Relaxed structures from a DFT study of these cases:
- interstitial O in OsSi (Pm-3m)
- O on Si's site in OsSi (Pm-3m)
- off-center O on Os's site in OsSi (Pm-3m)

They can include metastable forms and reference structures, such as a clean host or a free molecule. Learned potentials proposed many of the starting structures, and made any amorphous part.

A periodic cell (OOs108Si108), relaxed in r2SCAN:
217
Lattice="8.8081 8.8081 8.8081 -8.8081 8.8081 -8.8081 -8.8081 8.8081 8.8081" pbc="T T T"
O -8.808 9.601 -7.34
Os -7.337 10.267 -4.453
Os -4.402 4.401 -4.403
Os -4.393 10.277 -4.393
Os -10.285 13.211 -4.403
Os -7.331 13.211 -4.403
Si -8.808 11.731 -2.953
Si -5.869 5.868 -2.934
Si -2.936 5.874 -2.937
Si -8.808 8.824 -2.949
Si -5.871 8.814 -2.945
Si -5.869 11.741 -2.941
Si -2.93 11.745 -2.931
Os -1.477 4.403 -1.469
Os -7.341 7.345 -1.474
Os -4.406 7.341 -1.469
Os -1.469 7.336 -1.467
Os -10.274 10.277 -1.481
Os -7.342 10.277 -1.481
Os -4.406 10.275 -1.464
Os -1.468 10.272 -1.463
Os -13.21 13.21 -1.47
Os -10.276 13.21 -1.471
Os -7.341 13.21 -1.471
Os -4.407 13.21 -1.47
Os -1.469 13.207 -1.468
Os -1.479 16.134 -1.466
Si -5.884 5.885 -0.005
Si -2.942 5.879 0.005
Si 0 5.872 0.016
Si -8.808 8.811 -0.003
Si -5.873 8.811 -0.002
Si -2.938 8.809 0.001
Si 0 8.806 0.002
Si -11.741 11.742 -0.001
Si -8.808 11.745 -0.004
Si -5.875 11.742 -0.001
Si -2.938 11.737 0.001
Si 0 11.735 0.002
Si -14.663 14.664 -0.003
Si -11.732 14.676 -0.001
Si -8.808 14.676 -0.003
Si -5.884 14.676 -0.001
Si -2.954 14.664 -0.003
Si 0 14.664 0.022
Si -11.716 17.622 0.01
Si -5.9 17.622 0.01
Os -4.428 4.432 1.468
Os -1.47 4.414 1.468
Os -7.343 7.35 1.468
Os -1.47 7.346 1.468
Os 1.47 7.346 1.468
Os -4.408 7.352 1.468
Os -10.274 10.278 1.468
Os -7.342 10.278 1.468
Os -4.408 10.278 1.468
Os -1.469 10.267 1.468
Os 1.469 10.267 1.468
Os -13.207 13.205 1.468
Os -10.274 13.206 1.468
Os -7.343 13.206 1.468
Os -4.41 13.205 1.468
Os -1.468 13.185 1.468
Os 1.468 13.185 1.468
Os -16.082 16.098 1.468
Os -13.182 16.14 1.468
Os -10.266 16.139 1.468
Os -7.35 16.139 1.468
Os -4.434 16.14 1.468
Os -1.534 16.098 1.468
Si -5.884 5.885 2.941
Si -2.942 5.879 2.931
Si 0 5.872 2.92
Si -8.808 8.811 2.939
Si -5.873 8.811 2.938
Si -2.938 8.809 2.935
Si 0 8.806 2.934
Si -11.741 11.742 2.937
Si -8.808 11.745 2.94
Si -5.875 11.742 2.937
Si -2.938 11.737 2.935
Si 0 11.735 2.934
Si -14.663 14.664 2.939
Si -11.732 14.676 2.937
Si -8.808 14.676 2.94
Si -5.884 14.676 2.937
Si -2.954 14.664 2.939
Si 0 14.664 2.914
Si -14.623 17.605 2.946
Si -11.716 17.622 2.926
Si -8.808 17.618 2.935
Si -5.9 17.622 2.926
Si -2.993 17.605 2.946
Si 0 3.002 2.974
Si 0 17.495 3.014
Os -7.341 7.345 4.41
Os -4.406 7.341 4.405
Os -1.469 7.336 4.403
Os 1.469 7.336 4.403
Os 4.406 7.341 4.405
Os -10.274 10.277 4.417
Os -7.342 10.277 4.417
Os -4.406 10.275 4.4
Os -1.468 10.272 4.399
Os 1.468 10.272 4.399
Os -10.276 13.21 4.407
Os -7.341 13.21 4.407
Os -4.407 13.21 4.406
Os -1.469 13.207 4.404
Os 1.469 13.207 4.404
Os -13.204 16.147 4.404
Os -10.273 16.147 4.406
Os -7.343 16.147 4.406
Os -4.412 16.147 4.404
Os -1.479 16.134 4.402
Os 1.479 16.134 4.402
Os -10.273 19.086 4.415
Os -7.343 19.086 4.415
Os -4.415 19.085 4.415
Os -1.471 19.075 4.356
Si -5.869 5.868 5.87
Si -2.936 5.874 5.873
Si 0 5.873 5.872
Si 2.936 5.874 5.873
Si 5.869 5.868 5.87
Si -8.808 8.824 5.885
Si -5.871 8.814 5.881
Si -2.93 8.806 5.868
Si 0 8.804 5.868
Si 2.93 8.806 5.868
Si 5.871 8.814 5.881
Si -8.808 11.731 5.889
Si -5.869 11.741 5.877
Si -2.93 11.745 5.867
Si 0 11.743 5.868
Si 2.93 11.745 5.867
Si 5.869 11.741 5.877
Si -8.808 14.681 5.873
Si -5.872 14.682 5.871
Si -2.939 14.677 5.874
Si 0 14.676 5.871
Si -11.738 17.614 5.876
Si -8.808 17.612 5.876
Si -5.879 17.614 5.876
Si -2.937 17.622 5.863
Si -2.939 20.549 5.867
Si -8.808 20.551 5.876
Si -5.879 20.553 5.877
Si -8.808 23.484 5.873
Os -4.396 7.339 7.34
Os -1.465 7.339 7.338
Os 1.465 7.339 7.338
Os 4.396 7.339 7.34
Os -4.393 10.277 7.329
Os -1.465 10.278 7.33
Os 1.465 10.278 7.33
Os 4.393 10.277 7.329
Os -7.331 13.211 7.339
Os -4.394 13.216 7.338
Os -1.465 13.216 7.339
Os 1.465 13.216 7.339
Os 4.394 13.216 7.338
Os -7.339 16.144 7.341
Os -4.402 16.149 7.339
Os -1.467 16.153 7.334
Os -7.34 19.08 7.345
Os -4.402 19.083 7.344
Os -7.339 22.015 7.341
Os -7.329 24.942 7.342
Os -7.337 10.267 7.389
Os 7.337 10.267 7.389
Si -8.808 26.304 8.73
Si -5.815 8.797 8.798
Si 0 8.81 8.809
Si 5.815 8.797 8.798
Si -2.903 11.746 8.81
Si 0 11.744 8.811
Si 2.903 11.746 8.81
Si -8.808 11.81 8.77
Si -5.797 11.78 8.799
Si 5.797 11.78 8.799
Si -5.866 14.687 8.814
Si -2.924 14.693 8.803
Si 0 14.688 8.805
Si -5.87 17.617 8.809
Si -2.935 17.619 8.806
Si -5.87 20.545 8.809
Os -6.977 10.349 10.276
Os -4.251 10.295 10.276
Os -1.42 10.275 10.276
Os 1.42 10.275 10.276
Os 4.251 10.295 10.276
Os 6.977 10.349 10.276
Os -7.338 13.222 10.276
Os -4.38 13.24 10.276
Os -1.462 13.226 10.276
Os 1.462 13.226 10.276
Os -4.401 16.16 10.276
Os -1.465 16.158 10.276
Os -4.401 19.086 10.276
Si -2.903 11.746 11.743
Si 0 11.744 11.742
Si 2.903 11.746 11.743
Si -5.866 14.687 11.739
Si -2.924 14.693 11.75
Si 0 14.688 11.747
Si -5.87 17.617 11.743
Si -2.935 17.619 11.746
Si -5.87 20.545 11.743
Si -5.797 11.78 11.753
Si 5.797 11.78 11.753
Os -4.394 13.216 13.214
Os -1.465 13.216 13.213
Os 1.465 13.216 13.213
Os 4.394 13.216 13.214
Os -1.467 16.153 13.219
Os -4.402 19.083 13.208

A periodic cell (OOs108Si107), relaxed in r2SCAN:
216
Lattice="8.8081 8.8081 8.8081 -8.8081 8.8081 -8.8081 -8.8081 8.8081 8.8081" pbc="T T T"
Si -5.871 8.807 -5.872
Os -7.338 7.337 -4.373
Os -4.406 7.338 -4.406
Os -7.338 10.276 -4.439
Os -4.405 10.274 -4.4
Si -5.87 8.805 -2.935
Si -2.935 8.811 -2.935
Si -8.808 11.745 -2.94
Si -5.868 11.746 -2.937
Si -2.931 11.751 -2.93
Os -4.402 4.402 -1.47
Os -1.47 4.435 -1.471
Os -7.34 7.341 -1.457
Os -4.404 7.339 -1.469
Os -1.469 7.351 -1.468
Os -10.276 10.278 -1.493
Os -7.34 10.278 -1.493
Os -4.405 10.274 -1.465
Os -1.469 10.275 -1.467
Os -13.213 13.212 -1.468
Os -10.276 13.212 -1.472
Os -7.34 13.212 -1.472
Os -4.403 13.212 -1.468
Os -1.463 13.202 -1.46
Si -2.938 2.937 -0.002
Si -5.873 5.873 0.003
Si -2.938 5.873 -0.003
Si -8.808 8.807 -0.001
Si -5.872 8.809 -0.001
Si -2.936 8.807 0.001
Si 0 8.807 -0.001
Si -11.746 11.747 -0.002
Si -8.808 11.747 -0.006
Si -5.87 11.747 -0.002
Si -2.932 11.744 0.002
Si 0 11.749 0.004
Si -11.745 14.684 0
Si -8.808 14.683 -0.001
Si -5.871 14.684 0
Si -2.928 14.681 0.004
O 0 0.382 0.382
Os -10.276 10.278 1.444
Os -7.34 10.278 1.444
Os -4.403 4.408 1.466
Os -1.471 4.369 1.468
Os -7.34 7.341 1.466
Os -4.403 7.343 1.466
Os -1.468 7.315 1.469
Os 1.468 7.315 1.469
Os -4.404 10.279 1.471
Os -1.468 10.252 1.47
Os 1.468 10.252 1.47
Os -13.213 13.218 1.468
Os -10.276 13.214 1.465
Os -7.341 13.214 1.465
Os -4.403 13.218 1.468
Os -1.463 13.184 1.466
Os 1.463 13.184 1.466
Os -1.511 16.096 1.525
Os 1.511 16.096 1.525
Os -13.197 16.161 1.462
Os -10.272 16.152 1.467
Os -7.345 16.152 1.467
Os -4.42 16.161 1.462
Si -2.947 2.947 2.947
Si 0 2.947 2.947
Si 2.947 2.947 2.947
Si -5.877 5.878 2.943
Si -2.94 5.871 2.938
Si 0 5.868 2.937
Si -8.808 8.812 2.941
Si -5.876 8.81 2.936
Si -2.938 8.806 2.939
Si 0 8.802 2.938
Si 2.938 8.806 2.939
Si -11.742 11.744 2.937
Si -8.808 11.743 2.932
Si -5.874 11.744 2.937
Si -2.934 11.745 2.936
Si 0 11.74 2.935
Si 2.934 11.745 2.936
Si -11.747 14.682 2.934
Si -8.808 14.683 2.933
Si -5.87 14.682 2.934
Si -2.924 14.688 2.925
Si 0 14.669 2.937
Si 2.924 14.688 2.925
Si -11.747 17.617 2.935
Si -8.808 17.619 2.937
Si -5.869 17.617 2.935
Si -2.938 17.615 2.937
Si 0 17.542 2.978
Os -4.406 4.405 4.405
Os -1.468 4.401 4.401
Os 1.468 4.401 4.401
Os 4.406 4.405 4.405
Os -7.345 7.348 4.394
Os -4.405 7.34 4.404
Os -1.468 7.336 4.404
Os 1.468 7.336 4.404
Os 4.405 7.34 4.404
Os -10.271 10.275 4.376
Os -7.345 10.275 4.376
Os -4.405 10.276 4.41
Os -1.468 10.273 4.406
Os 1.468 10.273 4.406
Os 4.405 10.276 4.41
Os -10.277 13.216 4.403
Os -7.34 13.216 4.403
Os -4.404 13.21 4.402
Os -1.469 13.211 4.408
Os 1.469 13.211 4.408
Os -4.402 16.146 4.402
Os -1.47 16.145 4.435
Os -10.276 16.152 4.403
Os -7.34 16.152 4.403
Os -10.277 19.087 4.404
Os -7.339 19.087 4.404
Os -4.403 19.082 4.408
Os -1.471 19.084 4.369
Si -5.895 5.895 5.895
Si -2.94 5.874 5.874
Si 0 5.874 5.874
Si 2.94 5.874 5.874
Si 5.895 5.895 5.895
Si -5.88 8.812 5.873
Si -2.937 8.808 5.875
Si 0 8.807 5.875
Si 2.937 8.808 5.875
Si -11.732 11.733 5.88
Si -8.808 11.745 5.861
Si -5.884 11.733 5.88
Si -2.939 11.742 5.874
Si 0 11.741 5.875
Si 2.939 11.742 5.874
Si -11.749 14.685 5.865
Si -8.808 14.687 5.868
Si -5.868 14.685 5.865
Si -2.941 14.673 5.877
Si 0 14.676 5.879
Si 2.941 14.673 5.877
Si -8.808 17.62 5.873
Si -5.873 17.619 5.873
Si -2.938 17.613 5.873
Si 0 17.611 5.874
Si -8.808 20.555 5.878
Si -5.877 20.56 5.878
Si -2.94 20.554 5.871
Os -7.304 7.31 7.31
Os -4.387 7.341 7.341
Os -1.463 7.339 7.339
Os 1.463 7.339 7.339
Os 4.387 7.341 7.341
Os 7.304 7.31 7.31
Os -10.319 10.333 7.288
Os -7.297 10.333 7.288
Os -1.463 10.275 7.344
Os 1.463 10.275 7.344
Os -7.338 13.244 7.337
Os -4.406 13.21 7.338
Os -1.468 13.211 7.344
Os 1.468 13.211 7.344
Os -4.404 16.147 7.339
Os -7.34 16.159 7.341
Os -7.34 19.083 7.341
Os -4.403 19.082 7.343
Os -7.345 22.01 7.348
Os -4.389 10.27 7.353
Os 4.389 10.27 7.353
Os -1.469 16.149 7.351
Si -8.808 11.787 8.734
Si -5.914 8.774 8.774
Si -2.941 8.808 8.808
Si 0 8.808 8.808
Si 2.941 8.808 8.808
Si 5.914 8.774 8.774
Si -5.871 11.745 8.807
Si -2.939 11.743 8.809
Si 0 11.745 8.811
Si 2.939 11.743 8.809
Si -8.808 14.682 8.802
Si -5.87 14.681 8.805
Si -2.935 14.681 8.811
Si 0 14.681 8.812
Si -5.872 17.615 8.809
Si -2.936 17.618 8.807
Si -5.876 20.552 8.81
Si -5.88 23.489 8.812
Si -8.808 23.577 8.802
Os -7.393 10.207 10.207
Os 7.393 10.207 10.207
Os -4.441 10.283 10.283
Os -1.478 10.28 10.28
Os 1.478 10.28 10.28
Os 4.441 10.283 10.283
Os -7.338 13.177 10.276
Os -4.405 13.216 10.274
Os -1.469 13.212 10.279
Os 1.469 13.212 10.279
Os -1.469 16.149 10.275
Os -4.405 16.151 10.274
Os -4.404 19.087 10.279
Si -2.94 11.746 11.746
Si 2.94 11.746 11.746
Si -5.868 14.679 11.746
Si 0 14.686 11.747
Si -2.932 17.618 11.744
Si 0 11.75 11.75
Si -2.931 14.686 11.751
Os -1.468 13.216 13.216
Os 1.468 13.216 13.216
Os -1.463 16.156 13.202
Os -4.404 22.018 13.21
Si 0 14.686 14.686
Si -2.928 17.621 14.681
Si 0 17.61 14.768

A periodic cell (OOs107Si108), relaxed in r2SCAN:
216
Lattice="8.8081 8.8081 8.8081 -8.8081 8.8081 -8.8081 -8.8081 8.8081 8.8081" pbc="T T T"
Si -8.693 8.928 -5.976
Si -8.862 11.72 -5.83
Os -7.347 10.254 -4.392
Si -5.88 5.88 -2.944
Si -2.946 5.881 -2.946
Si -5.869 8.805 -2.943
Si -2.935 8.81 -2.936
Si -8.806 11.745 -2.934
Si -5.87 11.749 -2.945
Si -2.934 14.679 -2.935
Os -4.403 4.409 -1.471
Os -1.468 4.41 -1.47
Os -4.406 7.344 -1.468
Os -1.471 7.344 -1.469
Os -7.346 10.271 -1.461
Os -4.408 10.279 -1.466
Os -1.472 10.28 -1.467
Os -13.21 13.213 -1.467
Os -10.274 13.212 -1.468
Os -7.337 13.207 -1.474
Os -4.401 13.215 -1.467
Os -10.268 16.145 -1.469
Os -7.336 16.141 -1.469
Si -2.943 2.945 -0.002
Si -0.053 2.912 -0.042
Si -2.94 5.875 0.004
Si -0.015 5.895 0.004
Si -5.877 8.809 -0.001
Si -2.943 8.816 -0.003
Si -0.004 8.822 0.001
Si -8.81 11.74 -0.001
Si -5.872 11.743 -0.002
Si -2.937 11.751 -0.001
Si -0.001 11.757 0.001
Si -14.67 14.688 -0.004
Si -11.744 14.677 0.005
Si -8.802 14.674 -0.002
Si -5.866 14.679 -0.001
Si -2.924 14.692 0.004
Si -11.722 17.593 -0.014
Si -8.794 17.612 0
Si -14.731 17.674 0.074
Os -1.43 1.479 1.468
Os -1.499 4.413 1.468
Os 1.405 4.581 1.468
Os -4.414 7.34 1.468
Os -1.485 7.356 1.468
Os 1.451 7.419 1.468
Os -7.341 10.278 1.468
Os -4.407 10.276 1.468
Os -1.471 10.286 1.468
Os 1.468 10.325 1.468
Os -10.276 13.203 1.468
Os -7.341 13.211 1.468
Os -4.405 13.212 1.468
Os -1.47 13.22 1.468
Os 1.465 13.252 1.468
Os -13.188 16.112 1.468
Os -10.256 16.136 1.468
Os -7.326 16.147 1.468
Os -4.396 16.148 1.468
Os -16.133 16.191 1.468
Os -1.46 16.159 1.468
Os -13.089 19.011 1.468
Os -10.208 19.076 1.468
Os -4.374 19.081 1.468
Si -2.943 2.945 2.938
Si -2.94 5.875 2.932
Si -0.015 5.895 2.932
Si 2.933 5.865 2.937
Si -5.877 8.809 2.937
Si -2.943 8.816 2.939
Si -0.004 8.822 2.935
Si 2.929 8.813 2.932
Si -8.81 11.74 2.937
Si -5.872 11.743 2.938
Si -2.937 11.751 2.937
Si -0.001 11.757 2.935
Si 2.933 11.751 2.934
Si -14.67 14.688 2.94
Si -11.744 14.677 2.931
Si -8.802 14.674 2.938
Si -5.866 14.679 2.938
Si -2.924 14.692 2.932
Si -0.004 14.7 2.944
Si -11.722 17.593 2.95
Si -8.794 17.612 2.936
Si -5.863 17.614 2.938
Si -2.921 17.611 2.943
Si -14.731 17.674 2.862
Si -14.705 20.412 2.884
Si -8.802 20.548 2.936
Si -5.868 20.552 2.937
Os -4.403 4.409 4.407
Os -1.468 4.41 4.406
Os 1.476 4.39 4.378
Os -4.406 7.344 4.404
Os -1.471 7.344 4.405
Os 1.466 7.337 4.406
Os 4.401 7.341 4.402
Os -7.346 10.271 4.397
Os -4.408 10.279 4.402
Os -1.472 10.28 4.403
Os 1.463 10.273 4.404
Os 4.398 10.278 4.403
Os -13.21 13.213 4.404
Os -10.274 13.212 4.404
Os -7.337 13.207 4.41
Os -4.401 13.215 4.403
Os -1.465 13.215 4.404
Os 1.471 13.206 4.403
Os -10.268 16.145 4.405
Os -7.336 16.141 4.405
Os -4.404 16.149 4.405
Os 1.472 16.139 4.41
Os -13.213 16.158 4.397
Os -1.463 16.158 4.403
Os -13.199 19.085 4.411
Os -10.267 19.081 4.407
Os -7.336 19.08 4.404
Os -4.408 19.085 4.406
Os -1.484 19.085 4.421
Os -10.27 22.018 4.404
Os -7.336 22.017 4.405
Si -5.88 5.88 5.88
Si -2.946 5.881 5.882
Si 0.007 5.864 5.862
Si 2.932 5.861 5.859
Si -5.869 8.805 5.879
Si -2.935 8.81 5.872
Si 0.002 8.808 5.871
Si 2.937 8.807 5.871
Si 5.868 8.802 5.867
Si -8.806 11.745 5.87
Si -5.87 11.749 5.881
Si -2.94 11.739 5.879
Si 0.002 11.746 5.871
Si 2.937 11.745 5.871
Si 5.873 11.738 5.872
Si -8.801 14.672 5.882
Si -5.876 14.669 5.885
Si -2.934 14.679 5.871
Si 0.003 14.686 5.865
Si -8.806 17.616 5.873
Si -5.871 17.615 5.873
Si -2.94 17.61 5.877
Si -0.01 17.603 5.868
Si -11.748 20.547 5.865
Si -2.935 20.547 5.872
Si -8.807 20.555 5.873
Si -5.872 20.553 5.873
Os -4.405 7.349 7.347
Os 4.405 7.341 7.339
Os -7.347 10.254 7.328
Os -4.391 10.276 7.334
Os -1.459 10.273 7.337
Os 1.472 10.272 7.341
Os 4.401 10.277 7.338
Os 7.324 10.277 7.323
Os -4.4 13.208 7.343
Os -1.462 13.21 7.34
Os 1.472 13.209 7.339
Os -7.342 16.146 7.338
Os -4.407 16.149 7.343
Os -1.47 16.145 7.344
Os 1.466 16.145 7.344
Os -7.345 19.081 7.34
Os -4.41 19.086 7.341
Os -1.475 19.081 7.346
Os -10.273 22.023 7.34
Os -7.338 22.014 7.341
Os -7.336 24.947 7.334
Os -7.332 13.198 7.366
Si 2.945 8.806 8.806
Si 5.887 8.803 8.801
Si -2.932 11.742 8.812
Si 0.007 11.74 8.808
Si 2.94 11.744 8.807
Si -5.875 14.674 8.807
Si -2.948 14.666 8.81
Si -0.003 14.677 8.808
Si 2.932 14.681 8.807
Si -5.879 17.621 8.813
Si -2.941 17.612 8.81
Si -0.005 17.613 8.809
Si -2.937 20.549 8.808
Si -5.875 20.559 8.81
Si -8.812 23.508 8.801
Si -8.693 8.928 8.912
Si -5.897 11.604 8.86
Os 1.509 10.277 10.276
O -6.932 11.336 10.276
Os -4.434 13.195 10.276
Os -1.477 13.204 10.276
Os 1.457 13.213 10.276
Os 4.384 13.212 10.276
Os -4.411 16.136 10.276
Os -1.475 16.14 10.276
Os 1.461 16.15 10.276
Os -4.404 19.071 10.276
Os -1.467 19.077 10.276
Os -4.406 21.998 10.276
Si -2.932 11.742 11.741
Si -2.948 14.666 11.742
Si -0.003 14.677 11.744
Si 2.932 14.681 11.746
Si -2.941 17.612 11.742
Si -0.005 17.613 11.744
Si -2.937 20.549 11.744
Os -4.4 13.208 13.209
Os -1.47 16.145 13.208
Os 1.466 16.145 13.208
Os -1.475 19.081 13.206
Si 0.003 14.686 14.687
Si -0.01 17.603 14.685
Os -1.463 16.158 16.149
